Relaxed point defects in CaI2 (P-3m1)

Each is one defect in a periodic cell, named by the atoms that it adds and removes. Nearby atoms may have rearranged, and its site needn't be the most stable one. Unless it was free, the lattice is the bulk crystal's, which may come from another functional.

One interstitial H atom (Ca18HI36, charge +1), relaxed in r2SCAN+rVV10:
55
Lattice="13.4026 0 0 6.7013 11.607 0 0 0 13.9492" pbc="T T T"
Ca 4.487 0.016 0.009
Ca 8.953 0.012 0.019
I 4.481 2.61 1.774
I 8.972 2.609 1.782
I 6.725 6.456 1.765
I 11.198 6.477 1.783
I 15.654 6.481 1.788
I 8.952 10.316 1.785
I 13.418 10.335 1.781
I 17.9 10.319 1.796
I 13.425 2.743 1.927
H 13.413 3.844 3.457
I 13.41 4.984 5.055
I 2.239 1.237 5.177
I 11.196 1.242 5.183
I 6.721 1.257 5.184
I 4.475 5.107 5.183
I 8.963 5.108 5.186
I 6.717 8.99 5.186
I 11.173 9 5.154
I 15.663 8.999 5.154
Ca 13.418 7.81 6.92
Ca 2.316 3.766 6.992
Ca 6.716 3.831 6.967
Ca 11.112 3.767 7.002
Ca 4.483 7.701 6.952
Ca 8.951 7.703 6.952
Ca 6.718 11.547 6.992
Ca 11.191 11.571 6.955
Ca 15.647 11.568 6.959
I 13.415 2.559 8.726
I 6.717 6.42 8.723
I 11.249 6.402 8.66
I 15.587 6.397 8.656
I 8.971 10.279 8.746
I 13.417 10.296 8.746
I 17.868 10.277 8.745
I 4.504 2.517 8.773
I 8.923 2.515 8.776
I 4.518 5.194 12.126
I 8.939 5.186 12.129
I 6.723 8.982 12.127
I 6.721 1.295 12.187
I 13.419 5.167 12.198
I 11.181 9.048 12.17
I 15.672 9.046 12.171
I 2.185 1.328 12.259
I 11.251 1.318 12.258
Ca 6.727 3.881 13.942
Ca 2.336 3.964 13.913
Ca 11.117 3.953 13.917
Ca 4.492 7.744 13.945
Ca 8.958 7.741 13.939
Ca 13.426 7.78 13.933
Ca 6.72 11.457 13.928

One interstitial H atom (Ca18HI36, charge -1), loosely relaxed in r2SCAN+rVV10:
55
Lattice="13.4026 0 0 6.7013 11.607 0 0 0 13.9492" pbc="T T T"
Ca 13.4 7.727 0.054
Ca 11.178 11.58 0.058
Ca 15.622 11.58 0.057
I 4.394 2.589 1.73
I 9.006 2.587 1.73
I 11.177 6.349 1.731
I 15.625 6.351 1.732
I 8.869 10.348 1.728
I 17.932 10.348 1.727
I 6.7 6.434 1.768
I 13.401 10.293 1.845
I 13.401 2.556 2.204
I 6.702 1.285 5.213
I 4.462 5.153 5.196
I 8.939 5.155 5.193
I 6.701 9.031 5.194
I 11.169 9.026 5.218
I 15.634 9.027 5.215
I 2.262 1.271 5.26
I 11.143 1.272 5.256
I 13.403 5.189 5.257
Ca 2.235 3.868 6.989
Ca 6.702 3.876 6.96
Ca 11.167 3.869 6.987
Ca 4.476 7.732 6.96
Ca 8.926 7.731 6.961
Ca 13.403 7.748 7.001
Ca 6.701 11.603 6.987
Ca 11.18 11.6 7.002
Ca 15.628 11.601 6.999
I 4.488 2.593 8.737
I 8.915 2.592 8.736
I 6.701 6.447 8.738
I 11.146 6.458 8.737
I 15.659 6.457 8.736
I 8.932 10.291 8.735
I 17.874 10.291 8.735
I 13.402 2.576 8.768
I 13.406 10.317 8.774
I 10.948 1.15 12.035
I 2.454 1.152 12.034
I 13.406 5.389 12.029
I 6.698 1.246 12.203
I 4.401 5.1 12.215
I 9.001 5.1 12.214
I 11.183 9.02 12.204
I 15.617 9.018 12.203
I 6.698 9.087 12.213
H 13.4 2.548 13.315
Ca 13.4 0.358 13.836
Ca 11.498 3.658 13.841
Ca 15.303 3.657 13.843
Ca 6.7 3.848 13.939
Ca 4.463 7.72 13.938
Ca 8.934 7.719 13.937

One interstitial H atom (Ca18HI36, atomic moments summing to 0.6 μB), loosely relaxed in r2SCAN+rVV10:
55
Lattice="13.4026 0 0 6.7013 11.607 0 0 0 13.9492" pbc="T T T"
Ca 13.401 7.731 0.031
Ca 11.179 11.579 0.035
Ca 15.623 11.581 0.034
I 11.167 6.389 1.749
I 4.434 2.576 1.756
I 8.966 2.576 1.757
I 6.701 6.431 1.768
I 15.632 6.388 1.751
I 8.903 10.316 1.754
I 13.403 10.295 1.815
I 17.899 10.317 1.754
I 13.401 2.568 1.912
I 2.238 1.286 5.22
I 6.701 1.286 5.206
I 11.166 1.286 5.22
I 4.463 5.155 5.198
I 8.937 5.155 5.196
I 13.405 5.161 5.218
I 6.701 9.027 5.196
I 11.169 9.027 5.21
I 15.637 9.026 5.208
Ca 2.237 3.869 6.987
Ca 6.701 3.87 6.965
Ca 11.166 3.87 6.986
Ca 4.47 7.735 6.966
Ca 8.932 7.735 6.965
Ca 13.403 7.742 6.988
Ca 6.702 11.601 6.985
Ca 11.175 11.603 6.989
Ca 15.632 11.603 6.986
I 4.478 2.581 8.748
I 8.925 2.581 8.747
I 6.701 6.447 8.733
I 11.161 6.454 8.748
I 15.645 6.454 8.748
I 8.937 10.305 8.747
I 17.869 10.306 8.746
I 13.403 2.577 8.763
I 13.406 10.317 8.766
I 2.31 1.222 12.11
I 11.091 1.222 12.11
I 13.4 5.228 12.111
I 6.698 1.259 12.193
I 4.454 5.129 12.178
I 8.944 5.128 12.177
I 6.696 9.024 12.18
I 11.172 9.013 12.196
I 15.628 9.015 12.196
H 13.402 2.56 13.412
Ca 13.401 0.062 13.887
Ca 6.7 3.849 13.947
Ca 11.234 3.807 13.883
Ca 15.568 3.808 13.883
Ca 4.467 7.717 13.946
Ca 8.93 7.716 13.943

One I vacancy (Ca18I35, charge +1), relaxed in r2SCAN+rVV10:
53
Lattice="13.4026 0 0 6.7013 11.607 0 0 0 13.9492" pbc="T T T"
Ca 6.707 3.874 0.01
Ca 4.473 7.739 0.009
Ca 8.935 7.741 0.011
Ca 13.408 7.759 0.011
Ca 11.185 11.604 0.01
Ca 15.628 11.605 0.011
I 4.441 2.605 1.774
I 8.972 2.605 1.779
I 11.171 6.423 1.773
I 15.642 6.419 1.773
I 6.704 6.452 1.776
I 8.905 10.34 1.772
I 13.406 10.323 1.787
I 17.908 10.337 1.773
I 2.227 1.289 5.177
I 6.702 1.289 5.183
I 11.184 1.288 5.173
I 13.405 5.138 5.17
I 4.468 5.152 5.198
I 8.937 5.152 5.197
I 6.702 9.021 5.2
I 11.168 9.024 5.183
I 15.64 9.02 5.181
Ca 2.236 3.864 6.973
Ca 6.703 3.856 6.973
Ca 11.171 3.864 6.972
Ca 8.946 7.738 6.972
Ca 13.404 7.733 6.962
Ca 17.862 7.738 6.972
Ca 6.705 11.599 6.975
Ca 11.173 11.601 6.967
Ca 15.638 11.602 6.961
I 6.702 6.446 8.714
I 13.407 10.313 8.747
I 4.462 2.566 8.757
I 8.945 2.567 8.754
I 13.407 2.572 8.754
I 11.181 6.442 8.756
I 15.626 6.442 8.756
I 8.942 10.321 8.762
I 17.868 10.325 8.756
I 4.571 5.218 12.077
I 8.841 5.218 12.078
I 6.704 8.912 12.077
I 6.706 1.299 12.189
I 11.167 9.026 12.193
I 15.648 9.027 12.19
I 2.165 1.337 12.286
I 11.241 1.34 12.283
I 13.405 5.079 12.291
Ca 2.456 4 13.824
Ca 10.955 4.001 13.829
Ca 6.703 11.359 13.818

One I vacancy (Ca36I71, charge -1), relaxed in r2SCAN+rVV10:
107
Lattice="13.4026 -7.738 -6.9746 0 15.476 -6.9746 13.4026 7.738 6.9746" pbc="T T T"
I 13.403 -2.465 -8.835
I 8.938 5.168 -8.754
I 17.869 5.169 -8.752
I 6.71 9.03 -8.753
I 11.18 9.035 -8.764
I 15.627 9.035 -8.764
I 13.403 12.884 -8.761
I 11.16 1.316 -8.749
I 15.648 1.315 -8.746
I 13.404 5.171 -8.75
I 20.097 9.032 -8.749
I 4.485 12.882 -8.748
I 8.943 12.892 -8.748
I 17.863 12.893 -8.749
I 22.32 12.883 -8.747
Ca 8.976 -0.052 -6.967
Ca 17.83 -0.054 -6.963
Ca 13.403 -0.01 -6.98
Ca 6.709 3.87 -6.97
Ca 11.17 3.873 -6.969
Ca 15.637 3.873 -6.968
Ca 20.094 3.868 -6.966
Ca 8.944 7.746 -6.983
Ca 13.403 7.749 -6.984
Ca 17.862 7.746 -6.981
Ca 4.465 7.754 -6.971
Ca 22.339 7.752 -6.969
Ca 6.701 11.609 -6.967
Ca 11.175 11.603 -6.983
Ca 15.63 11.603 -6.983
Ca 20.103 11.611 -6.966
Ca 2.203 11.678 -6.966
Ca 24.599 11.677 -6.964
Ca 8.936 15.476 -6.967
Ca 13.403 15.466 -6.98
Ca 17.872 15.477 -6.968
Ca 13.401 -7.378 -6.863
Ca 11.472 -4.034 -6.867
Ca 15.336 -4.037 -6.867
I 11.204 -1.297 -5.184
I 15.601 -1.3 -5.183
I 8.938 2.572 -5.199
I 13.404 2.595 -5.19
I 17.865 2.57 -5.195
I 6.703 6.457 -5.196
I 11.173 6.463 -5.194
I 15.633 6.463 -5.193
I 20.101 6.457 -5.194
I 4.457 10.328 -5.196
I 8.944 10.314 -5.192
I 13.402 10.318 -5.189
I 17.86 10.316 -5.191
I 22.346 10.327 -5.195
I 2.238 14.229 -5.183
I 6.71 14.182 -5.19
I 11.178 14.177 -5.193
I 15.632 14.179 -5.195
I 20.095 14.184 -5.189
I 24.566 14.231 -5.182
I 2.329 1.241 -1.86
I 24.474 1.244 -1.86
I 6.722 1.287 -1.77
I 11.176 1.286 -1.775
I 15.631 1.285 -1.775
I 20.083 1.289 -1.769
I 8.913 5.153 -1.756
I 13.402 5.162 -1.769
I 17.892 5.153 -1.754
I 6.685 9.019 -1.757
I 11.166 9.029 -1.765
I 15.636 9.03 -1.765
I 20.119 9.021 -1.76
I 8.933 12.9 -1.772
I 13.402 12.906 -1.763
I 17.871 12.902 -1.773
I 11.172 16.791 -1.76
I 15.63 16.791 -1.76
I 4.371 5.105 -1.705
I 22.436 5.104 -1.705
I 13.399 20.754 -1.708
Ca 4.453 0.011 -0.003
Ca 22.353 0.013 -0.003
Ca 6.631 3.864 0.013
Ca 11.159 3.867 0.009
Ca 15.645 3.866 0.009
Ca 20.177 3.865 0.014
Ca 8.923 7.734 0.017
Ca 13.401 7.739 0.018
Ca 17.88 7.736 0.016
Ca 11.167 11.612 0.018
Ca 15.638 11.613 0.017
Ca 13.402 15.496 0.017
I 4.437 2.559 1.793
I 8.923 2.584 1.78
I 13.402 2.575 1.781
I 17.884 2.584 1.779
I 22.372 2.56 1.792
I 6.698 6.45 1.793
I 11.168 6.444 1.784
I 15.635 6.444 1.783
I 20.109 6.453 1.792
I 8.927 10.326 1.78
I 13.403 10.321 1.789
I 17.876 10.328 1.78
I 11.163 14.195 1.782
I 15.642 14.196 1.781
I 13.403 18.067 1.793

One I vacancy (Ca36I71, atomic moments summing to 0.2 μB), relaxed in r2SCAN+rVV10:
107
Lattice="13.4026 -7.738 -6.9746 0 15.476 -6.9746 13.4026 7.738 6.9746" pbc="T T T"
I 13.405 -2.53 -8.799
I 11.169 1.301 -8.751
I 15.64 1.301 -8.755
I 8.941 5.164 -8.755
I 13.403 5.161 -8.754
I 17.868 5.164 -8.754
I 6.701 9.042 -8.756
I 11.178 9.034 -8.765
I 15.627 9.033 -8.764
I 20.104 9.038 -8.753
I 4.47 12.91 -8.756
I 8.934 12.904 -8.754
I 13.404 12.884 -8.763
I 17.874 12.901 -8.752
I 22.338 12.91 -8.753
Ca 13.404 -7.61 -7.015
Ca 11.282 -3.916 -6.98
Ca 15.529 -3.917 -6.987
Ca 8.958 -0.012 -6.968
Ca 13.406 0.016 -6.982
Ca 17.853 -0.012 -6.971
Ca 6.71 3.872 -6.974
Ca 11.17 3.875 -6.974
Ca 15.637 3.875 -6.975
Ca 20.099 3.871 -6.974
Ca 8.935 7.744 -6.981
Ca 13.403 7.738 -6.972
Ca 17.87 7.743 -6.978
Ca 4.468 7.752 -6.975
Ca 22.34 7.751 -6.973
Ca 2.225 11.645 -6.975
Ca 6.698 11.618 -6.976
Ca 11.167 11.608 -6.977
Ca 15.638 11.606 -6.976
Ca 20.108 11.617 -6.975
Ca 24.582 11.644 -6.972
I 11.21 -1.321 -5.198
I 15.605 -1.324 -5.207
I 8.945 2.575 -5.197
I 13.405 2.588 -5.195
I 17.862 2.575 -5.197
I 6.7 6.454 -5.196
I 11.165 6.454 -5.196
I 15.639 6.452 -5.194
I 20.105 6.454 -5.195
I 4.46 10.338 -5.2
I 8.932 10.32 -5.199
I 13.401 10.318 -5.193
I 17.873 10.32 -5.198
I 22.345 10.338 -5.197
I 6.696 14.198 -5.199
I 11.169 14.188 -5.201
I 15.635 14.188 -5.201
I 20.11 14.197 -5.197
I 2.204 14.255 -5.213
I 24.607 14.254 -5.211
I 2.273 1.289 -1.829
I 6.702 1.298 -1.778
I 11.166 1.292 -1.782
I 15.641 1.292 -1.78
I 20.108 1.298 -1.776
I 24.535 1.29 -1.826
I 4.422 5.143 -1.76
I 22.39 5.144 -1.757
I 8.92 5.157 -1.772
I 13.405 5.162 -1.775
I 17.889 5.155 -1.77
I 6.692 9.024 -1.774
I 11.167 9.029 -1.772
I 15.64 9.029 -1.772
I 20.118 9.025 -1.772
I 8.936 12.902 -1.775
I 13.404 12.909 -1.77
I 17.873 12.901 -1.775
I 11.172 16.787 -1.773
I 15.635 16.786 -1.774
I 13.403 20.691 -1.779
Ca 4.468 0.014 -0.007
Ca 8.933 0.006 -0.003
Ca 13.403 -0.002 -0.011
Ca 17.874 0.005 -0.002
Ca 22.341 0.014 -0.003
Ca 6.672 3.873 0.004
Ca 11.163 3.869 0
Ca 15.645 3.868 0.001
Ca 20.139 3.872 0.007
Ca 8.927 7.738 0.005
Ca 13.404 7.74 0.005
Ca 17.881 7.738 0.005
Ca 11.169 11.614 0.005
Ca 15.639 11.613 0.005
Ca 13.404 15.495 0.005
I 4.408 2.588 1.77
I 8.916 2.585 1.774
I 13.403 2.575 1.775
I 17.892 2.585 1.777
I 22.405 2.586 1.778
I 6.688 6.45 1.782
I 11.166 6.447 1.776
I 15.642 6.446 1.775
I 20.121 6.45 1.783
I 8.93 10.322 1.774
I 13.405 10.322 1.778
I 17.88 10.324 1.774
I 11.171 14.201 1.776
I 15.639 14.2 1.775
I 13.405 18.079 1.784
